Relaxed structures: R-3m PdCoO2(01-15) on Fm-3m NaCl(100)

4 cells of PdCoO2(01-15) on 5 of NaCl(100), with [2-1-10] along [001]; the film is strained by −1.5% and −3.3% in the plane and +2.8% along its normal. The learned potential PET-MAD placed the film on the substrate, for up to three pairs of terminations. DFT then relaxed up to 6 Å on each side of the interface, with the rest of the substrate held and the rest of the film rigid, and the same atoms of each slab alone.

The interface (35 Cl, 24 Co, 35 Na, 48 O and 24 Pd atoms), relaxed in r2SCAN+rVV10:
166
Lattice="3.9255 3.9255 0 -11.7764 7.8509 0 0 0 44.8" pbc="T T F"
Cl -1.96 1.96 7.167
Cl -5.885 5.886 7.167
Cl -1.96 5.886 7.167
Cl -9.811 9.811 7.167
Cl -5.885 9.811 7.167
Na -3.922 3.925 7.273
Na 0.003 3.925 7.273
Na -11.773 7.85 7.273
Na -7.848 7.85 7.273
Na -3.922 7.85 7.273
Na -1.952 1.968 9.981
Cl -3.923 3.925 10.012
Cl 0.002 3.925 10.012
Na -5.877 5.893 9.981
Na -1.952 5.893 9.981
Cl -11.774 7.85 10.012
Cl -7.848 7.85 10.012
Cl -3.923 7.85 10.012
Na -9.803 9.819 9.981
Na -5.877 9.819 9.981
Na 0 0 12.779
Cl -1.963 1.963 12.779
Cl 1.963 1.963 12.779
Na -3.925 3.925 12.779
Na 0 3.925 12.779
Cl -5.888 5.888 12.779
Cl -1.963 5.888 12.779
Na -7.851 7.851 12.779
Na -3.926 7.851 12.779
Cl -5.888 9.814 12.779
Cl 0 0 15.555
Na -1.963 1.963 15.555
Na 1.963 1.963 15.555
Cl -3.925 3.925 15.555
Cl 0 3.925 15.555
Na -5.888 5.888 15.555
Na -1.963 5.888 15.555
Cl -7.851 7.851 15.555
Cl -3.926 7.851 15.555
Na -5.888 9.814 15.555
Na 0 0 18.331
Cl -1.963 1.963 18.331
Cl 1.963 1.963 18.331
Na -3.925 3.925 18.331
Na 0 3.925 18.331
Cl -5.888 5.888 18.331
Cl -1.963 5.888 18.331
Na -7.851 7.851 18.331
Na -3.926 7.851 18.331
Cl -5.888 9.814 18.331
Cl -7.823 7.82 21.039
Na -1.941 1.936 21.11
Cl -0.021 3.942 21.052
Na -9.813 9.809 21.104
Na -5.913 9.835 21.076
Cl -7.85 11.771 21.119
Cl -3.936 3.932 21.163
Na -5.882 5.879 21.159
Na -1.956 5.877 21.152
Cl -3.913 7.836 21.214
Na 0.101 3.815 23.713
Na -7.871 7.871 23.68
Cl -9.789 9.783 23.822
Cl -1.965 1.958 23.877
Na -4.022 4.012 23.914
Cl -5.934 9.857 23.868
Na -3.94 7.862 24.022
Cl -1.912 5.833 24.15
Cl -5.923 5.921 24.067
Na -7.841 11.762 24.322
Pd -0.882 4.828 26.139
Pd -8.792 6.835 26.248
Pd -6.807 8.813 26.241
Pd -2.903 2.927 26.256
O -11.715 7.812 26.909
O -3.855 5.838 26.955
O -1.891 7.802 26.954
O -9.749 9.773 26.999
Co 0.219 1.778 27.212
Co 2.17 3.73 27.213
Co -5.673 5.694 27.174
Co -3.69 7.636 27.218
O -1.65 1.673 27.332
O 0.278 3.671 27.331
O -7.545 5.607 27.315
O -5.585 7.566 27.316
Pd -2.781 4.769 28.204
Pd -0.821 6.729 28.203
Pd -8.67 8.695 28.224
Pd -6.721 10.668 28.21
O -5.768 5.79 29.033
O 0.113 1.874 29.063
O 2.075 3.835 29.063
O -3.816 7.763 29.063
Co -1.741 1.764 29.22
Co 0.214 3.734 29.223
Co -7.629 5.691 29.209
Co -5.668 7.651 29.209
O -1.645 3.629 29.39
O 0.319 5.593 29.39
O -7.527 7.549 29.386
O -5.574 9.521 29.386
Pd -4.66 4.682 30.247
Pd -2.699 6.647 30.248
Pd -10.549 8.61 30.255
Pd -8.588 10.571 30.255
O -1.797 1.82 31.117
O 0.166 3.782 31.115
O -7.683 5.743 31.108
O -5.72 7.705 31.108
Co -1.693 3.678 31.281
Co 0.27 5.641 31.281
Co -7.578 7.6 31.278
Co -5.616 9.564 31.277
O -1.589 5.537 31.449
O -3.553 3.575 31.452
O -9.438 7.498 31.451
O -7.476 9.46 31.451
Pd -0.681 0.705 32.315
Pd 1.282 2.668 32.315
Pd -6.569 4.631 32.315
Pd -4.607 6.593 32.315
O -1.738 3.723 33.17
O 0.225 5.686 33.17
O -7.626 7.649 33.17
O -5.663 9.611 33.17
Co -3.601 3.621 33.351
Co -1.639 5.584 33.351
Co -9.489 7.546 33.351
Co -7.527 9.509 33.351
O -3.494 5.477 33.515
O -1.531 7.439 33.515
O -9.382 9.402 33.515
O -7.419 11.365 33.515
Pd -0.624 2.611 34.363
Pd 1.339 4.573 34.363
Pd -6.512 6.536 34.363
Pd -4.549 8.499 34.363
O -3.644 3.667 35.247
O -1.682 5.63 35.247
O -9.532 7.592 35.247
O -7.57 9.555 35.247
Co -3.544 5.527 35.43
Co -1.581 7.49 35.43
Co -9.432 9.453 35.43
Co -7.469 11.415 35.43
O 0.493 1.491 35.561
O 2.456 3.454 35.561
O -5.395 5.416 35.561
O -3.432 7.379 35.561
Pd -2.492 2.514 36.396
Pd -0.53 4.477 36.396
Pd -8.381 6.44 36.396
Pd -6.418 8.403 36.396
O -3.637 5.622 37.3
O -1.675 7.585 37.3
O -9.525 9.548 37.3
O -7.563 11.511 37.3
Co 0.385 1.599 37.386
Co 2.348 3.562 37.386
Co -5.503 5.525 37.386
Co -3.54 7.487 37.386
O -1.426 1.447 37.637
O 0.536 3.409 37.637
O -7.315 5.372 37.637
O -5.352 7.335 37.637

The strained slab of R-3m PdCoO2(01-15) alone (24 Co, 48 O and 24 Pd atoms), relaxed in r2SCAN+rVV10:
96
Lattice="3.9255 3.9255 0 -11.7764 7.8509 0 0 0 25.6" pbc="T T F"
Pd -2.893 2.918 7.115
Pd -0.93 4.881 7.115
Pd -8.781 6.843 7.115
Pd -6.818 8.806 7.115
O -3.844 5.832 7.789
O -1.882 7.794 7.789
O -9.733 9.757 7.789
O -7.77 11.72 7.789
Co 0.23 1.757 8.017
Co 2.193 3.72 8.017
Co -5.658 5.683 8.017
Co -3.695 7.645 8.017
O -1.654 1.678 8.123
O 0.309 3.641 8.123
O -7.542 5.604 8.123
O -5.58 7.566 8.123
Pd -2.787 4.774 9.064
Pd -0.824 6.737 9.064
Pd -8.675 8.699 9.064
Pd -6.713 10.662 9.064
O 0.117 1.87 9.872
O 2.079 3.833 9.872
O -5.771 5.796 9.872
O -3.809 7.758 9.872
Co -1.741 1.765 10.033
Co 0.222 3.728 10.033
Co -7.629 5.691 10.033
Co -5.666 7.653 10.033
O -1.64 3.627 10.219
O 0.323 5.59 10.219
O -7.528 7.553 10.219
O -5.565 9.515 10.219
Pd -4.663 4.686 11.083
Pd -2.7 6.649 11.083
Pd -10.551 8.612 11.083
Pd -8.588 10.575 11.083
O -1.791 1.815 11.932
O 0.172 3.778 11.932
O -7.679 5.741 11.932
O -5.716 7.704 11.932
Co -1.688 3.674 12.106
Co 0.275 5.637 12.106
Co -7.576 7.6 12.106
Co -5.613 9.563 12.106
O -3.549 3.573 12.279
O -1.587 5.536 12.279
O -9.438 7.498 12.279
O -7.475 9.461 12.279
Pd -0.679 0.704 13.143
Pd 1.284 2.667 13.143
Pd -6.567 4.63 13.143
Pd -4.605 6.593 13.143
O -1.736 3.722 13.998
O 0.227 5.685 13.998
O -7.624 7.648 13.998
O -5.661 9.611 13.998
Co -3.599 3.62 14.179
Co -1.637 5.583 14.179
Co -9.487 7.545 14.179
Co -7.525 9.508 14.179
O -3.492 5.476 14.343
O -1.529 7.438 14.343
O -9.38 9.401 14.343
O -7.417 11.364 14.343
Pd -0.622 2.61 15.191
Pd 1.341 4.572 15.191
Pd -6.51 6.535 15.191
Pd -4.547 8.498 15.191
O -3.642 3.666 16.075
O -1.68 5.629 16.075
O -9.53 7.591 16.075
O -7.568 9.554 16.075
Co -3.542 5.526 16.258
Co -1.579 7.489 16.258
Co -9.43 9.452 16.258
Co -7.467 11.414 16.258
O 0.495 1.49 16.389
O 2.458 3.453 16.389
O -5.393 5.415 16.389
O -3.43 7.378 16.389
Pd -2.49 2.514 17.224
Pd -0.528 4.476 17.224
Pd -8.379 6.439 17.224
Pd -6.416 8.402 17.224
O -3.635 5.622 18.128
O -1.673 7.584 18.128
O -9.523 9.547 18.128
O -7.561 11.51 18.128
Co 0.387 1.598 18.214
Co 2.35 3.561 18.214
Co -5.501 5.524 18.214
Co -3.538 7.486 18.214
O -1.424 1.446 18.465
O 0.538 3.409 18.465
O -7.313 5.371 18.465
O -5.35 7.334 18.465

The interface (35 Cl, 24 Co, 35 Na, 48 O and 24 Pd atoms), relaxed in r2SCAN+rVV10:
166
Lattice="3.9255 3.9255 0 -11.7764 7.8509 0 0 0 44.8" pbc="T T F"
Cl -1.96 1.96 7.171
Cl -5.885 5.886 7.171
Cl -1.96 5.886 7.171
Cl -9.811 9.811 7.171
Cl -5.885 9.811 7.171
Na -3.922 3.925 7.277
Na 0.003 3.925 7.277
Na -11.773 7.85 7.277
Na -7.848 7.85 7.277
Na -3.922 7.85 7.277
Na -1.952 1.968 9.984
Cl -3.923 3.925 10.016
Cl 0.002 3.925 10.016
Na -5.877 5.893 9.984
Na -1.952 5.893 9.984
Cl -11.774 7.85 10.016
Cl -7.848 7.85 10.016
Cl -3.923 7.85 10.016
Na -9.803 9.819 9.984
Na -5.877 9.819 9.984
Na 0 0 12.783
Cl -1.963 1.963 12.783
Cl 1.963 1.963 12.783
Na -3.925 3.925 12.783
Na 0 3.925 12.783
Cl -5.888 5.888 12.783
Cl -1.963 5.888 12.783
Na -7.851 7.851 12.783
Na -3.926 7.851 12.783
Cl -5.888 9.814 12.783
Cl 0 0 15.559
Na -1.963 1.963 15.559
Na 1.963 1.963 15.559
Cl -3.925 3.925 15.559
Cl 0 3.925 15.559
Na -5.888 5.888 15.559
Na -1.963 5.888 15.559
Cl -7.851 7.851 15.559
Cl -3.926 7.851 15.559
Na -5.888 9.814 15.559
Na 0 0 18.334
Cl -1.963 1.963 18.334
Cl 1.963 1.963 18.334
Na -3.925 3.925 18.334
Na 0 3.925 18.334
Cl -5.888 5.888 18.334
Cl -1.963 5.888 18.334
Na -7.851 7.851 18.334
Na -3.926 7.851 18.334
Cl -5.888 9.814 18.334
Na -1.896 5.862 21.049
Na 1.882 1.94 21.093
Cl 0.003 3.88 21.094
Cl -3.928 3.975 21.099
Na -5.829 5.927 21.098
Cl -3.899 7.913 21.07
Na -5.882 9.812 21.146
Cl -7.877 11.707 21.081
Na -2.005 1.967 21.157
Cl -7.854 7.859 21.297
Cl -1.93 5.99 23.675
Na -3.852 8.002 23.73
Na -7.891 11.595 23.729
Cl -2 1.846 23.878
Cl -5.85 9.79 23.941
Na -3.795 3.855 23.998
Cl 1.529 1.971 24.065
Cl -5.552 5.931 24.158
Na -7.9 7.913 24.33
Na -0.16 4.048 24.451
O -4.989 3.857 26.33
O -10.83 7.841 26.31
O -3.067 5.836 26.374
O -8.771 9.82 26.382
Co 1.141 1.837 26.456
Co -4.926 5.725 26.474
O 1.184 3.716 26.635
Co 3.069 3.799 26.579
Co -2.88 7.644 26.582
O -0.749 1.746 26.652
O -6.783 5.612 26.693
O -4.766 7.592 26.658
Pd -9.754 6.759 27.545
Pd -3.892 2.821 27.573
Pd -1.968 4.782 27.587
Pd -7.779 8.722 27.622
O 1.022 1.891 28.342
O 2.969 3.869 28.4
O -4.917 5.776 28.36
O -2.964 7.75 28.407
Co -0.832 1.793 28.512
Co 1.113 3.75 28.512
Co -6.776 5.673 28.542
Co -4.812 7.637 28.528
O -0.749 3.651 28.703
O 1.217 5.611 28.71
O -6.661 7.531 28.733
O -4.712 9.507 28.722
Pd -3.807 4.688 29.583
Pd -1.836 6.651 29.59
Pd -9.676 8.629 29.572
Pd -7.706 10.598 29.591
O -0.908 1.83 30.436
O 1.053 3.788 30.43
O -4.851 7.702 30.444
O -6.813 5.742 30.452
Co -0.803 3.684 30.594
Co 1.162 5.646 30.595
Co -6.705 7.595 30.607
Co -4.745 9.56 30.603
O -2.672 3.584 30.777
O -0.705 5.545 30.777
O -8.572 7.502 30.778
O -6.606 9.463 30.78
Pd 0.191 0.714 31.638
Pd 2.154 2.677 31.638
Pd -5.697 4.64 31.638
Pd -3.734 6.603 31.638
O -0.864 3.731 32.499
O 1.099 5.693 32.499
O -6.752 7.656 32.499
O -4.789 9.619 32.499
Co -2.729 3.63 32.672
Co -0.766 5.592 32.672
Co -8.617 7.555 32.672
Co -6.654 9.518 32.672
O -4.589 3.527 32.855
O -2.626 5.49 32.855
O -10.477 7.453 32.855
O -8.514 9.416 32.855
Pd 0.253 2.615 33.689
Pd 2.216 4.578 33.689
Pd -5.635 6.541 33.689
Pd -3.672 8.504 33.689
O -2.772 3.676 34.559
O -0.81 5.638 34.559
O -8.661 7.601 34.559
O -6.698 9.564 34.559
Co -4.635 3.573 34.753
Co -2.672 5.536 34.753
Co -10.523 7.498 34.753
Co -8.56 9.461 34.753
O 1.356 1.509 34.921
O 3.319 3.471 34.921
O -4.532 5.434 34.921
O -2.569 7.397 34.921
Pd -1.616 2.521 35.703
Pd 0.347 4.484 35.703
Pd -7.504 6.446 35.703
Pd -5.541 8.409 35.703
O -4.724 3.665 36.662
O -2.761 5.628 36.662
O -10.612 7.59 36.662
O -8.65 9.553 36.662
Co 1.24 1.625 36.777
Co 3.203 3.588 36.777
Co -4.648 5.551 36.777
Co -2.685 7.514 36.777
O -0.574 1.475 37.02
O 1.389 3.438 37.02
O -6.462 5.401 37.02
O -4.499 7.363 37.02
Pd -3.474 2.42 37.643
Pd -1.511 4.383 37.643
Pd -9.362 6.345 37.643
Pd -7.399 8.308 37.643

The strained slab of R-3m PdCoO2(01-15) alone (24 Co, 48 O and 24 Pd atoms), relaxed in r2SCAN+rVV10:
96
Lattice="3.9255 3.9255 0 -11.7764 7.8509 0 0 0 25.6" pbc="T T F"
O -4.958 3.901 7.162
O -2.995 5.863 7.162
O -10.846 7.826 7.162
O -8.883 9.789 7.162
Co 1.078 1.79 7.385
Co 3.041 3.753 7.385
Co -4.81 5.716 7.385
Co -2.848 7.678 7.385
O -0.795 1.7 7.482
O 1.167 3.663 7.482
O -6.684 5.626 7.482
O -4.721 7.589 7.482
Pd -3.878 2.82 8.374
Pd -1.915 4.782 8.374
Pd -9.766 6.745 8.374
Pd -7.803 8.708 8.374
O 0.989 1.879 9.216
O 2.951 3.841 9.216
O -4.899 5.804 9.216
O -2.937 7.767 9.216
Co -0.867 1.772 9.35
Co 1.095 3.735 9.35
Co -6.756 5.697 9.35
Co -4.793 7.66 9.35
O -0.766 3.633 9.537
O 1.197 5.596 9.537
O -6.654 7.559 9.537
O -4.692 9.521 9.537
Pd -3.788 4.692 10.403
Pd -1.825 6.655 10.403
Pd -9.676 8.617 10.403
Pd -7.713 10.58 10.403
O -0.918 1.822 11.263
O 1.044 3.785 11.263
O -6.806 5.748 11.264
O -4.844 7.71 11.264
Co -0.811 3.678 11.422
Co 1.152 5.64 11.422
Co -6.699 7.603 11.422
Co -4.737 9.566 11.422
O -2.675 3.579 11.6
O -0.713 5.541 11.6
O -8.563 7.504 11.6
O -6.601 9.467 11.6
Pd 0.191 0.714 12.46
Pd 2.154 2.677 12.46
Pd -5.697 4.64 12.46
Pd -3.735 6.602 12.46
O -0.865 3.731 13.321
O 1.098 5.693 13.321
O -6.753 7.656 13.321
O -4.79 9.619 13.321
Co -2.729 3.629 13.494
Co -0.766 5.592 13.494
Co -8.617 7.555 13.494
Co -6.655 9.518 13.494
O -4.589 3.527 13.677
O -2.626 5.49 13.677
O -10.477 7.453 13.677
O -8.515 9.415 13.677
Pd 0.253 2.615 14.512
Pd 2.216 4.578 14.512
Pd -5.635 6.541 14.512
Pd -3.673 8.503 14.512
O -2.773 3.675 15.381
O -0.81 5.638 15.381
O -8.661 7.601 15.381
O -6.698 9.564 15.381
Co -4.635 3.573 15.575
Co -2.672 5.535 15.575
Co -10.523 7.498 15.575
Co -8.561 9.461 15.575
O 1.356 1.508 15.743
O 3.318 3.471 15.743
O -4.533 5.434 15.743
O -2.57 7.397 15.743
Pd -1.616 2.521 16.526
Pd 0.346 4.484 16.526
Pd -7.505 6.446 16.526
Pd -5.542 8.409 16.526
O -4.725 3.665 17.484
O -2.762 5.627 17.484
O -10.613 7.59 17.484
O -8.65 9.553 17.484
Co 1.24 1.625 17.6
Co 3.202 3.588 17.6
Co -4.648 5.551 17.6
Co -2.686 7.513 17.6
O -0.574 1.475 17.842
O 1.388 3.438 17.842
O -6.462 5.4 17.842
O -4.5 7.363 17.842
Pd -3.474 2.42 18.465
Pd -1.512 4.382 18.465
Pd -9.363 6.345 18.465
Pd -7.4 8.308 18.465
